Relaxed surfaces of Ba16OsTiW6O40 (P1)

Miller indices refer to the conventional cell with roughly a = 9.4 Å, b = 9.4 Å, c = 11.5 Å, alpha = 90.0°, beta = 90.0°, gamma = 75.2°. A slab's termination, or an adsorbate's site, needn't be the most stable one. Unless it was free, the lattice is the bulk crystal's, which may come from another functional.

A (001) slab (16 Ba, 40 O, 1 Os, 1 Ti and 6 W atoms), relaxed in r2SCAN with the first 28 atoms held:
64
Lattice="9.398 0 0 -2.3728 9.1065 0 0 0 26.508" pbc="T T F"
W 5.378 3.047 11.137
Os -0.463 7.63 11.081
Ba 2.612 5.339 11.233
Ba 8.246 0.749 11.307
O 0.469 3.433 11.403
O 3.911 7.849 11.431
O 1.807 0.267 11.607
O 7.231 7.286 11.642
O 3.68 2.672 11.693
O 5.452 4.847 11.67
O 6.284 2.469 12.667
O 0.237 7.088 12.679
Ba 4.611 0.096 12.835
Ba 8.025 4.609 12.861
Ba 5.086 6.917 13.637
Ba 1.591 2.41 13.656
O 9.238 0.163 13.857
O 3.323 4.707 13.872
O 6.629 0.399 14.78
O 8.335 2.572 14.808
O 0.728 4.973 14.791
O 2.431 7.134 14.796
O 3.355 1.076 15.077
O 6.871 5.613 15.07
Ba 5.361 3.095 15.168
Ba -0.525 7.671 15.217
W 8.316 0.809 15.351
W 2.42 5.381 15.355
Ba 0.992 6.652 8.049
Ba 6.631 1.927 8.089
O 2.261 9.087 8.225
O -1.087 4.633 8.251
O -0.091 2.028 8.974
O 3.338 6.558 9.029
O 5.055 8.745 9.016
O 1.492 4.231 9.061
O 4.937 3.518 9.339
Ba 2.795 1.534 9.364
Ba 6.054 6.112 9.377
O -1.013 8.047 9.365
W -0.193 3.711 9.595
Ti 3.403 8.298 9.574
O 7.418 3.366 10.412
O 5.625 1.232 10.451
O -0.297 5.839 10.496
O 1.298 7.931 10.507
O 0.886 1.114 16.102
O 2.619 3.444 16.09
O 4.396 5.678 16.088
O 6.159 7.991 16.076
W 2.736 1.509 16.881
W 6.248 6.051 16.87
Ba -0.255 3.806 17.053
Ba 3.257 8.366 17.054
O 7.855 1.199 17.155
O 1.978 5.775 17.162
O 4.425 1.936 17.454
O 6.299 4.324 17.459
O -1.463 6.475 17.457
O 0.423 8.888 17.475
O 1.789 2.266 18.323
O 5.303 6.819 18.309
Ba 3.743 4.362 18.401
Ba -2.144 8.907 18.405

A (001) slab (16 Ba, 40 O, 1 Os, 1 Ti and 6 W atoms), relaxed in r2SCAN with the first 28 atoms held:
64
Lattice="9.398 0 0 -2.3728 9.1065 0 0 0 26.5304" pbc="T T F"
W 2.755 1.49 11.143
W 6.282 6.009 11.134
O 7.757 1.286 11.413
Ba -0.184 3.759 11.369
O 1.865 5.858 11.421
Ba 3.332 8.317 11.398
O 4.451 1.937 11.704
O 6.318 4.28 11.71
O -1.427 6.471 11.701
O 0.415 8.858 11.718
O 1.888 2.204 12.632
O 5.397 6.744 12.588
Ba -2.321 8.998 12.841
Ba 3.594 4.504 12.871
Ba 6.483 2.108 13.684
Ba 0.751 6.78 13.67
O 2.401 9.016 13.949
O -1.03 4.528 13.959
O -0.096 1.977 14.797
O 1.49 4.24 14.822
O 3.348 6.517 14.767
O 5.128 8.757 14.765
Ba 2.863 1.46 15.09
O 4.824 3.616 15.106
Ba 6.179 6.067 15.148
O -1.118 8.135 15.132
Ti 3.47 8.261 15.295
W -0.182 3.675 15.369
Ba 1.427 2.516 8.102
Ba 4.943 7.063 8.106
O 9.316 0.102 8.17
O 3.404 4.638 8.17
O 6.65 0.415 9.039
O 8.317 2.552 9.061
O 0.758 4.977 9.053
O 2.439 7.106 9.066
O 3.253 1.161 9.341
O 6.762 5.692 9.328
Ba 5.433 3.032 9.443
Ba -0.446 7.599 9.454
W 8.336 0.802 9.616
W 2.451 5.36 9.622
O 0.841 1.202 10.42
O 2.549 3.476 10.415
O 4.354 5.724 10.409
O 6.089 8.022 10.393
O 7.357 3.452 16.126
O 5.577 1.273 16.151
O -0.428 5.89 16.185
O 1.229 7.983 16.205
W 5.397 3.055 16.9
Os -0.479 7.638 16.862
Ba 8.24 0.695 17.035
Ba 2.671 5.337 16.976
O 0.347 3.568 17.177
O 3.776 7.936 17.193
O 1.784 0.255 17.413
O 5.437 4.84 17.446
O 3.714 2.692 17.482
O 7.224 7.325 17.455
Ba 4.5 0.204 18.377
O 6.373 2.416 18.4
Ba 7.85 4.74 18.43
O 0.301 7.02 18.411

A (110) slab (32 Ba, 80 O, 2 Os, 2 Ti and 12 W atoms), relaxed in r2SCAN with the first 64 atoms held:
128
Lattice="11.5014 0 0 0.0047 11.5069 0 0 0 31.8737" pbc="T T F"
O 2.984 6.752 12.402
O 8.583 6.78 12.429
O 4.242 4.4 12.744
O 7.18 4.345 12.824
Ba 11.371 6.655 12.757
W 5.718 10.703 12.769
W 11.46 10.699 12.788
O 10.041 4.343 12.865
O 1.481 4.375 12.871
Ba 5.802 6.581 12.934
Ba 2.86 9.001 13.922
Ba 8.563 8.982 13.936
O 0.011 9.201 13.908
O 5.736 9.217 13.89
O 10.084 11.445 14.104
O 1.442 11.467 14.119
O 4.307 11.459 14.071
O 7.179 11.454 14.123
Ba 5.736 2.445 14.242
O 2.873 2.206 14.296
O 8.611 2.162 14.302
Ba 11.422 2.415 14.256
Ba 8.552 4.719 15.341
W 2.837 0.714 15.415
W 8.57 0.704 15.447
O 1.294 6.947 15.395
O 4.343 7.033 15.41
O 10.165 6.983 15.403
Ba 2.879 4.661 15.53
O 7.147 7.011 15.484
O 11.473 4.702 15.742
O 5.785 4.675 15.765
O 2.881 10.415 16.137
O 8.621 10.408 16.15
O 1.481 1.286 16.504
O 4.227 1.271 16.486
O 7.222 1.277 16.533
O 9.967 1.269 16.504
Os 11.478 6.418 16.54
W 5.677 6.474 16.523
Ba 5.704 10.505 16.492
Ba 11.473 10.554 16.478
O 11.477 8.014 17.43
O 5.773 8.001 17.599
O 1.278 5.796 17.717
O 10.158 5.779 17.718
Ba 2.872 8.168 17.724
Ba 8.531 8.195 17.671
O 4.425 5.738 17.798
O 7.22 5.718 17.911
Ba 0.041 3.233 18.045
Ba 5.604 3.247 17.996
O 2.819 3.512 17.986
O 8.671 3.522 18.011
Ba 8.579 0.929 19.143
Ba 2.834 0.957 19.143
O 1.352 10.125 19.145
O 4.344 10.11 19.142
O 10.102 10.121 19.117
W 8.514 4.929 19.208
O 7.107 10.138 19.166
Ti 2.874 4.854 19.298
O 5.731 0.972 19.501
O 11.493 0.98 19.484
O 10.023 7.097 8.045
O 4.362 7.061 8.089
O 7.017 7.153 8.119
O 1.401 7.062 8.151
O 5.709 4.811 8.327
Ba 8.625 4.828 8.338
Ba 2.759 4.871 8.258
O 0.013 4.711 8.401
W 11.402 6.532 9.031
Os 5.708 6.507 9.112
Ba 2.694 8.291 10.202
O 4.275 5.63 10.28
O 7.014 5.756 10.304
O 5.567 7.838 10.293
O 11.468 7.861 10.319
Ba 8.694 8.25 10.275
O 10.028 5.679 10.351
O 8.555 3.371 10.525
O 1.484 5.668 10.472
O 2.842 3.393 10.607
Ba 5.787 3.408 10.695
Ba 11.38 3.406 10.66
O 10.077 10.143 11.747
O 4.329 10.166 11.72
O 7.14 10.156 11.748
Ti 8.643 4.901 11.844
W 2.796 4.964 11.758
O 1.392 10.166 11.764
Ba 2.839 0.948 11.936
Ba 8.583 0.974 11.929
O 5.751 1.033 12.034
O 11.492 1.018 12.047
O 8.703 6.761 19.847
O 2.819 6.804 19.865
Ba 5.606 6.655 20.041
O 10.02 4.424 20.125
Ba 0.047 6.622 20.091
O 4.335 4.33 20.215
O 1.348 4.363 20.166
W 11.464 10.706 20.238
O 7.201 4.362 20.269
W 5.71 10.709 20.251
Ba 2.833 9.129 21.329
O 5.719 9.073 21.343
Ba 8.589 9.139 21.315
O 11.457 9.069 21.327
O 8.581 2.046 21.538
O 4.349 11.37 21.543
O 10.082 11.371 21.499
O 2.818 2.011 21.587
O 1.316 11.36 21.555
O 7.084 11.369 21.553
Ba 5.634 2.534 21.777
Ba 0.012 2.556 21.751
W 2.82 0.768 22.941
W 8.577 0.807 22.891
O 8.611 10.499 23.53
O 2.836 10.468 23.552
Ba 5.729 10.67 23.748
Ba 11.43 10.672 23.744
O 7.17 1.375 23.838
O 10.01 1.375 23.803
O 1.405 1.348 23.867
O 4.246 1.343 23.859

A (111) slab (32 Ba, 80 O, 2 Os, 2 Ti and 12 W atoms), relaxed in r2SCAN with the first 54 atoms held:
128
Lattice="11.5014 0 0 -5.7356 13.7213 0 0 0 27.5539" pbc="T T F"
Ti 2.899 10.968 11.436
W -2.962 11.08 11.401
O 5.736 0.914 11.581
O 0.032 0.811 11.715
O 2.881 3.62 11.803
O 8.642 3.632 11.797
Ba 2.79 0.936 11.881
Ba 8.633 0.885 11.911
O -1.493 10.087 11.924
O -2.863 7.401 12.038
O 2.875 7.362 12.019
O 1.445 9.997 11.961
O 4.305 9.974 11.995
O 7.247 9.997 12.017
Ba -0.036 3.516 12.144
Ba 0 7.632 12.123
Ba 5.686 7.6 12.118
Ba 5.733 3.565 12.158
W 2.834 5.516 12.191
W 8.602 5.542 12.169
O -2.752 12.249 12.912
O 2.847 12.257 12.95
Ba 5.635 11.975 13.158
Ba 0.066 11.817 13.266
O -1.509 5.429 13.371
O 1.487 5.409 13.414
O 4.231 5.417 13.385
O 7.247 5.431 13.394
O 4.362 1.77 14.14
O 10.105 1.747 14.156
O 1.367 1.757 14.191
O 7.113 1.758 14.167
Ba 2.817 8.947 14.279
Ba -2.856 8.795 14.406
O 0.049 8.68 14.612
O 5.738 8.715 14.606
W -0.041 1.634 15.377
W 5.718 1.648 15.363
Ba 2.844 3.7 15.418
Ba 8.599 3.725 15.433
Ba -2.876 13.314 15.408
Ba 2.827 13.29 15.41
O -4.441 10.789 15.533
O 0.001 13.512 15.499
O 5.777 13.49 15.506
O 1.411 10.794 15.642
O 4.429 10.815 15.559
O -1.393 10.853 15.592
O -0.005 3.543 15.742
O 5.757 3.559 15.732
Ba 5.807 6.232 15.744
Ba -0.132 6.27 15.711
O 8.585 6.498 15.847
O 2.935 6.493 15.873
O -1.42 5.817 7.958
O 1.394 5.813 8.001
O 4.326 5.76 7.971
O 7.139 5.786 8.007
O 5.824 12.724 8.434
O -0.006 12.783 8.382
Ba 2.911 12.805 8.423
Ba -2.966 12.882 8.378
Ba 2.802 3.746 9.078
Ba 8.622 3.755 9.07
W -0.035 5.716 9.085
W 5.712 5.677 9.096
O 4.392 1.138 9.321
O 7.078 1.129 9.317
Ba -2.911 7.579 9.322
Ba 2.861 7.588 9.335
O 1.452 1.107 9.43
O 10.045 1.204 9.354
O -0.018 3.9 9.367
O 5.761 3.858 9.395
O -0.004 7.685 9.507
O 5.734 7.656 9.502
O 2.858 10.492 9.523
Ba 5.631 10.35 9.613
O -2.822 10.485 9.582
Ba 0.056 10.326 9.652
Os 5.735 0.116 9.934
W -0.08 0.206 9.938
O 4.409 12.534 10.633
O -1.355 12.589 10.591
O 1.291 12.597 10.607
O 1.453 5.644 10.696
O 4.298 5.649 10.673
O -1.474 5.684 10.654
O 7.213 5.662 10.697
O -4.225 12.411 10.709
Os 5.742 9.726 16.196
W -0.041 9.763 16.217
O 4.316 1.527 16.822
O 10.086 1.497 16.847
O 4.433 8.556 16.844
O 7.036 8.567 16.848
O 1.395 1.499 16.873
O 7.14 1.499 16.867
O -1.326 8.502 16.89
O 1.426 8.424 16.97
Ti 8.622 6.829 17.703
W 2.801 6.971 17.672
O 5.745 10.569 17.875
Ba -2.849 10.514 17.997
O 0.007 10.505 18.013
Ba 2.791 10.558 17.989
O -2.879 13.239 18.035
O 2.868 13.225 18.04
O 2.857 3.311 18.128
O 8.606 3.269 18.135
O 4.284 6.038 18.147
O -1.378 5.955 18.184
O 7.078 5.972 18.155
Ba -0.039 13.353 18.226
Ba 5.749 13.382 18.247
O 1.454 5.968 18.254
W 2.833 1.509 18.446
W 8.577 1.468 18.461
Ba -0.088 3.505 18.49
Ba 5.749 3.504 18.475
O -2.955 8.211 19.092
O 3.016 8.223 19.076
Ba -0.189 7.931 19.209
Ba 5.866 7.828 19.266
O 4.258 1.41 19.531
O 1.454 1.419 19.581
O 7.191 1.389 19.583
O 9.997 1.386 19.557

A (11-1) slab (32 Ba, 80 O, 2 Os, 2 Ti and 12 W atoms), relaxed in r2SCAN with the first 54 atoms held:
128
Lattice="11.5014 0 0 5.7451 13.6852 0 0 0 27.6401" pbc="T T F"
O 5.767 2.02 11.717
O 11.493 2.024 11.694
Ba 8.616 1.86 11.837
O 14.485 12.831 11.784
O 8.583 12.869 11.793
Ba 2.818 1.851 11.86
O 7.242 6.446 11.943
O 9.988 6.424 11.936
O 4.226 6.431 11.952
O 12.983 6.455 11.972
O 8.58 9.121 11.977
O 14.432 9.142 11.992
Ba 11.365 8.903 12.129
Ba 11.371 12.943 12.136
Ba 5.802 8.918 12.177
W 14.275 10.974 12.231
Ti 8.635 10.96 12.347
Ba 5.802 12.977 12.324
O 2.876 4.252 12.942
O 8.637 4.251 12.928
Ba 5.728 4.553 13.138
Ba 11.46 4.52 13.177
O 7.18 11.041 13.448
O 15.744 11.043 13.35
O 10.041 11.062 13.483
O 12.982 11.091 13.471
O 7.05 0.937 14.191
O 1.402 1.039 14.231
O 4.42 0.971 14.178
O 10.099 1.017 14.157
Ba 8.595 7.605 14.336
Ba 14.34 7.581 14.352
O 5.752 7.809 14.61
O 11.492 7.812 14.628
O 5.731 2.939 15.319
Os 5.733 1.115 15.44
W 11.433 1.153 15.395
Ba 2.786 3.221 15.422
Ba 8.552 12.723 15.357
O 11.529 3.019 15.468
Ba 8.628 3.228 15.481
Ba 14.381 12.777 15.547
O 4.357 5.624 15.589
O 7.108 5.643 15.61
O 10.1 5.629 15.616
O 12.863 5.665 15.621
Ba 5.736 10.217 15.671
Ba 11.422 10.199 15.699
O 5.785 12.917 15.737
O 11.473 12.926 15.703
O 14.374 10.045 15.847
O 8.611 10.011 15.875
W 5.713 6.689 16.201
W 11.455 6.696 16.219
O 10.06 10.652 7.909
O 4.413 10.513 7.95
O 7.048 10.591 7.973
O 12.935 10.655 8.061
Ba 2.852 3.605 8.385
Ba 8.591 3.614 8.368
O 5.739 3.785 8.449
O 11.508 3.776 8.438
Os 5.715 10.78 9.132
W 11.412 10.758 9.067
O 5.668 12.567 9.086
Ba 14.204 12.763 9.081
Ba 8.687 12.77 9.181
O 11.501 12.594 9.294
O 1.407 1.593 9.382
O 4.306 1.593 9.397
O 7.161 1.621 9.386
O 10.055 1.586 9.359
Ba 8.604 8.89 9.438
Ba 14.314 8.874 9.372
O 8.618 6.044 9.544
O 5.734 8.804 9.46
O 11.525 8.787 9.493
O 2.864 6.04 9.559
Ba 5.713 6.139 9.605
Ba 11.476 6.13 9.592
W 5.72 2.58 9.933
W 11.469 2.56 9.905
O 6.996 10.848 10.522
O 15.876 10.823 10.515
O 10.014 4.021 10.628
O 10.141 10.803 10.605
O 4.283 4.031 10.656
O 12.967 4.048 10.661
O 7.21 4.051 10.656
O 13.001 10.882 10.73
W 2.837 5.364 11.39
W 8.603 5.357 11.37
O 4.42 1.284 16.749
O 7.038 1.292 16.737
O 10.139 1.271 16.817
O 1.419 1.315 16.916
O 4.317 7.997 16.879
O 7.114 8.027 16.93
O 10.1 8.007 16.922
O 12.895 8.034 16.918
W 14.331 9.467 17.634
W 8.578 9.497 17.676
O 8.563 3.342 18.009
Ba 2.835 5.902 17.963
Ba 8.579 5.919 17.99
O 5.712 6.003 18.006
O 11.498 6.007 18.019
O 8.721 13.185 18.035
O 2.889 3.215 18.054
O 14.242 13.208 18.075
O 10.028 10.434 18.202
O 12.924 10.441 18.197
O 15.768 10.431 18.172
O 7.168 10.474 18.206
Ba 11.387 3.113 18.337
Ba 5.763 3.162 18.406
W 2.769 1.258 18.474
Ba 5.483 13.014 18.539
Ti 8.592 1.342 18.566
Ba 11.609 13.018 18.671
O 8.6 8.279 19.135
O 14.378 8.254 19.11
Ba 5.702 8.464 19.187
Ba 11.465 8.456 19.2
O 4.245 1.368 19.506
O 7.089 1.405 19.543
O 10.038 1.362 19.591
O 1.454 1.252 19.656
